Relaxed surfaces of MgBeF4 (Cmcm)

Miller indices refer to the conventional cell with roughly a = 5.0 Å, b = 7.9 Å, c = 6.3 Å. A slab's termination, or an adsorbate's site, needn't be the most stable one. Unless it was free, the lattice is the bulk crystal's, which may come from another functional.

A (110) slab (6 Be, 24 F and 6 Mg atoms), relaxed in r2SCAN:
36
Lattice="4.66 0 0 0 6.2519 0 0 0 26.0899" pbc="T T F"
F 1.409 3.433 7.562
Be 2.14 4.689 7.605
F 1.409 5.945 7.562
F 4.011 1.563 7.669
F 3.62 4.689 7.815
Mg 4.542 0.083 8.719
Mg 4.542 3.043 8.719
F 2.956 0.268 9.818
F 0.821 1.563 9.785
F 2.956 2.858 9.818
F 0.534 4.689 9.864
Be 2.307 1.563 10.296
Be 0.558 4.689 11.473
F 2.38 1.563 11.884
F 4.524 3.425 11.949
F 4.524 5.953 11.949
F 2.035 4.689 12.067
Mg 2.963 0 13.045
Mg 2.963 3.126 13.045
F 3.89 1.563 14.023
F 1.402 0.299 14.141
F 1.402 2.827 14.141
F 3.546 4.689 14.206
Be 0.707 1.563 14.617
Be 3.619 4.689 15.794
F 0.731 1.563 16.226
F 2.97 3.394 16.272
F 0.445 4.689 16.305
F 2.97 5.984 16.272
Mg 1.384 3.209 17.371
Mg 1.384 6.169 17.371
F 2.306 1.563 18.275
F 1.914 4.689 18.421
F 4.516 0.307 18.528
Be 3.786 1.563 18.484
F 4.516 2.819 18.528

A (101) slab (24 Be, 96 F and 24 Mg atoms), relaxed in r2SCAN:
144
Lattice="8.167 0 0 0 15.3948 0 0 0 26.3879" pbc="T T F"
F 5.024 1.591 7.224
F 5.024 9.288 7.224
F 2.407 2.378 7.472
F 2.407 10.075 7.472
Be 3.899 2.423 7.661
Be 3.899 10.121 7.661
F 7.558 0.362 8.192
F 7.768 3.921 8.245
F 6.021 5.785 8.234
Mg 5.699 7.683 8.221
F 7.558 8.059 8.192
F 7.768 11.619 8.245
F 6.021 13.482 8.234
Mg 5.699 15.381 8.221
F 2.092 5.566 8.263
F 3.776 7.478 8.326
F 2.092 13.264 8.263
F 3.776 15.176 8.326
F 4.176 3.7 8.355
Mg 1.451 3.792 8.418
F 4.176 11.397 8.355
Mg 1.451 11.49 8.418
Be 6.952 4.935 9.089
Be 2.922 6.528 9.146
Be 6.952 12.633 9.089
Be 2.922 14.226 9.146
F 7.964 5.8 9.858
F 7.964 13.498 9.858
Mg 8.138 0.033 9.991
Mg 8.138 7.731 9.991
F 3.843 5.767 10.1
F 1.98 7.406 10.115
F 3.843 13.464 10.1
F 1.98 15.103 10.115
F 6.075 0.164 10.229
F 6.154 4.116 10.235
F 6.075 7.861 10.229
F 6.154 11.814 10.235
F 0.353 1.947 10.261
F 4.362 1.958 10.293
F 2.134 3.62 10.25
Mg 4.167 3.91 10.299
F 0.353 9.645 10.261
F 4.362 9.656 10.293
F 2.134 11.317 10.25
Mg 4.167 11.608 10.299
Be 5.266 1.093 11.185
Be 1.242 2.707 11.236
Be 5.266 8.791 11.185
Be 1.242 10.405 11.236
F 2.187 1.826 12.001
F 6.25 1.946 11.972
F 2.187 9.523 12.001
F 6.25 9.643 11.972
F 0.316 7.504 12.094
Mg 2.352 7.605 12.119
F 0.316 15.201 12.094
Mg 2.352 15.303 12.119
F 4.385 0.23 12.184
F 0.398 3.615 12.208
Mg 6.533 3.833 12.208
F 4.385 7.927 12.184
F 0.398 11.312 12.208
Mg 6.533 11.531 12.208
F 4.471 4.014 12.28
F 4.471 11.711 12.28
F 2.625 5.729 12.437
F 6.702 5.734 12.353
F 2.625 13.427 12.437
F 6.702 13.431 12.353
Be 7.653 6.625 13.113
Be 7.653 14.322 13.113
Be 3.609 4.921 13.275
Be 3.609 12.619 13.275
F 0.47 5.817 13.951
F 4.56 5.812 14.035
F 0.47 13.514 13.951
F 4.56 13.51 14.035
F 6.791 7.532 14.108
F 6.791 15.23 14.108
Mg 4.729 0.015 14.18
F 2.697 0.234 14.18
F 6.877 3.619 14.204
Mg 4.729 7.713 14.18
F 2.697 7.932 14.18
F 6.877 11.316 14.204
Mg 0.744 3.941 14.269
F 2.779 4.042 14.294
Mg 0.744 11.638 14.269
F 2.779 11.74 14.294
F 5.013 1.903 14.416
F 0.908 2.023 14.387
F 5.013 9.6 14.416
F 0.908 9.72 14.387
Be 1.853 1.141 15.152
Be 5.997 2.755 15.203
Be 1.853 8.839 15.152
Be 5.997 10.453 15.203
F 0.961 0.229 16.138
F 2.742 1.902 16.127
F 6.9 1.89 16.095
Mg 7.096 7.636 16.089
F 0.961 7.926 16.138
F 2.742 9.599 16.127
F 6.9 9.588 16.095
Mg 7.096 15.333 16.089
F 5.187 3.685 16.159
F 5.108 7.43 16.153
F 5.187 11.383 16.159
F 5.108 15.127 16.153
F 1.115 4.141 16.272
F 7.42 5.779 16.288
F 1.115 11.838 16.272
F 7.42 13.477 16.288
Mg 3.125 3.815 16.397
Mg 3.125 11.513 16.397
F 3.298 5.746 16.53
F 3.298 13.443 16.53
Be 0.173 5.018 17.242
Be 0.173 12.715 17.242
Be 4.31 6.611 17.299
Be 4.31 14.308 17.299
Mg 1.645 0.056 17.969
F 7.086 0.149 18.033
Mg 1.645 7.754 17.969
F 7.086 7.846 18.033
F 7.487 4.068 18.062
F 1.004 5.98 18.125
F 3.494 7.625 18.142
F 7.487 11.765 18.062
F 1.004 13.677 18.125
F 3.494 15.322 18.142
F 3.704 3.487 18.196
Mg 5.563 3.863 18.167
F 5.241 5.761 18.153
F 3.704 11.185 18.196
Mg 5.563 11.56 18.167
F 5.241 13.459 18.153
Be 7.363 1.425 18.727
Be 7.363 9.123 18.727
F 0.688 1.471 18.916
F 0.688 9.168 18.916
F 6.238 2.258 19.164
F 6.238 9.955 19.164

A (311) slab (14 Be, 56 F and 14 Mg atoms), relaxed in r2SCAN with the first 29 atoms held:
84
Lattice="7.7976 0 0 -1.2133 9.8419 0 0 0 25.7226" pbc="T T F"
F 1.606 1.913 10.837
F 0.976 6.793 10.827
Mg 2.785 3.353 11.323
F 6.278 5.638 11.278
F 7.09 1.069 11.368
F 3.964 4.794 11.809
F 3.381 9.756 11.819
Be 3.979 8.37 11.972
Mg 5.291 1.677 12.147
F 0.379 8.882 12.103
F 1.192 4.313 12.191
Be 5.391 4.825 12.321
F 5.988 3.44 12.474
F 5.406 8.401 12.485
F 3.493 2.284 12.925
Mg 0 0 12.971
F 3.092 7.558 13.016
F 1.179 1.441 13.457
F 0.596 6.402 13.467
Be 1.194 5.017 13.62
F 6.205 0.96 13.839
F 5.392 5.529 13.75
Mg 1.293 8.165 13.794
Be 2.606 1.471 13.969
F 3.203 0.086 14.122
F 2.621 5.048 14.132
Mg 3.799 6.489 14.618
F -0.506 8.773 14.573
F 0.307 4.204 14.664
F 0.425 0.539 6.658
F -0.068 3.344 6.999
F 2.007 9.133 7.193
F 2.073 4.599 7.43
Mg 6.946 1.648 7.471
Be 0.594 4.487 7.639
Mg 1.812 0.256 7.968
F 5.324 2.473 7.951
F 4.813 7.824 8.125
F 2.917 1.777 8.411
F -0.145 5.368 8.59
F 2.346 6.705 8.573
Mg 3.078 8.463 8.635
Be 2.853 5.301 8.671
Be 4.355 1.776 8.938
F 4.351 5.231 8.924
F 0.182 1.081 9.02
F 4.998 0.378 9.051
Mg 5.387 6.771 9.59
F 1.212 9.051 9.629
F 2.109 4.482 9.837
F 6.788 8.022 10.038
F -0.371 3.257 10.098
Be 0.189 1.866 10.373
F 4.359 2.399 10.425
Mg 0.273 5.046 10.565
F 3.933 7.656 10.58
Be 0.39 8.179 10.643
F 5.511 3.046 15.114
F 4.947 7.921 15.15
Be 6.097 1.641 15.292
F 2.588 2.179 15.384
Mg 6.354 4.756 15.353
F 2.166 7.389 15.435
Be 6.377 8.098 15.669
F 7.469 1.801 15.928
F 6.95 6.637 15.911
F 5.191 0.724 16.181
F 4.565 5.303 16.16
Mg 1.028 3.073 16.433
F 2.285 4.538 16.823
Be 3.72 4.296 16.918
Be 1.992 7.833 16.984
F 6.271 8.905 16.951
F 1.559 9.29 16.969
F -0.367 4.555 17.059
Mg 3.418 1.265 17.395
F 4.275 3.093 17.511
Be -0.38 6.114 17.529
F 3.416 7.706 17.55
F 0.984 6.838 17.637
Mg 4.53 9.244 17.608
F 1.753 2.045 17.845
F 6.335 6.441 18.407
F 4.677 0.507 18.652

A (210) slab (18 Be, 72 F and 18 Mg atoms), relaxed in r2SCAN:
108
Lattice="6.2519 0 0 0 16.267 0 0 0 26.8866" pbc="T T F"
F 1.563 14.086 7.247
F 4.689 14.362 7.353
F 3.409 11.919 7.722
F 5.969 11.919 7.722
Be 4.689 11.265 7.911
Mg 3.13 13.808 8.235
Mg 6.248 13.808 8.235
F 1.563 9.376 8.386
F 4.689 9.847 8.456
F 3.44 7.343 8.96
F 5.938 7.343 8.96
Be 4.689 6.635 9.2
F 0.266 15.568 9.174
F 2.86 15.568 9.174
Mg 0.081 9.197 9.53
Mg 3.045 9.197 9.53
F 1.563 4.67 9.741
F 1.563 13.123 9.686
F 4.689 5.226 9.762
F 4.689 13.357 9.77
Be 1.563 15.819 9.771
F 3.436 2.673 10.301
F 5.942 2.673 10.301
F 0.294 10.98 10.262
F 2.832 10.98 10.262
Be 1.563 11.8 10.532
Be 4.689 1.973 10.568
F 1.563 8.447 10.79
F 4.689 8.874 10.837
Mg 0.074 4.516 10.881
Mg 3.052 4.516 10.881
F 1.563 0.165 11.162
F 4.689 0.664 11.291
Be 4.689 13.697 11.282
F 0.279 6.355 11.467
F 2.847 6.355 11.467
F 3.432 14.512 11.648
F 5.946 14.512 11.648
Be 1.563 7.159 11.652
F 1.563 12.081 12.141
F 1.563 3.872 12.212
F 4.689 4.243 12.171
F 4.689 12.432 12.279
Be 4.689 9.26 12.368
Mg 0.004 16.199 12.479
Mg 3.122 16.199 12.479
F 3.421 9.997 12.733
F 5.957 9.997 12.733
F 0.3 1.802 12.904
F 2.826 1.802 12.904
Be 1.563 2.619 13.165
F 1.563 7.577 13.203
F 4.689 7.912 13.265
Mg 0 11.776 13.443
Mg 3.126 11.776 13.443
F 1.563 15.64 13.621
Be 4.689 4.665 13.721
F 4.689 15.975 13.684
F 3.426 5.483 13.983
F 5.952 5.483 13.983
F 0.295 13.555 14.154
F 2.831 13.555 14.154
Mg 3.13 7.353 14.407
Mg 6.247 7.353 14.407
Be 1.563 14.292 14.519
F 1.563 11.12 14.608
F 1.563 3.042 14.715
F 4.689 3.413 14.675
F 4.689 11.47 14.746
Be 4.689 0.125 15.235
F 0.306 9.04 15.238
F 2.82 9.04 15.238
F 3.405 0.93 15.42
F 5.973 0.93 15.42
F 1.563 6.62 15.596
Be 1.563 9.854 15.605
F 4.689 7.12 15.724
Mg 3.2 2.769 16.006
Mg 6.178 2.769 16.006
F 1.563 14.677 16.05
F 4.689 15.105 16.096
Be 1.563 5.312 16.319
Be 4.689 11.752 16.354
F 0.31 4.612 16.585
F 2.816 4.612 16.585
F 3.42 12.571 16.624
F 5.958 12.571 16.624
F 1.563 2.059 17.124
F 4.689 2.615 17.146
Be 4.689 7.733 17.115
F 1.563 10.195 17.117
F 4.689 10.429 17.201
Mg 3.207 14.354 17.357
Mg 6.171 14.354 17.357
Be 1.563 0.65 17.686
F 3.392 7.984 17.712
F 5.986 7.984 17.712
F 0.314 16.209 17.927
F 2.812 16.209 17.927
F 1.563 13.704 18.431
F 4.689 14.175 18.5
Mg 0.004 9.743 18.651
Mg 3.122 9.743 18.651
Be 1.563 12.286 18.975
F 0.283 11.632 19.165
F 2.843 11.632 19.165
F 1.563 9.189 19.533
F 4.689 9.466 19.64
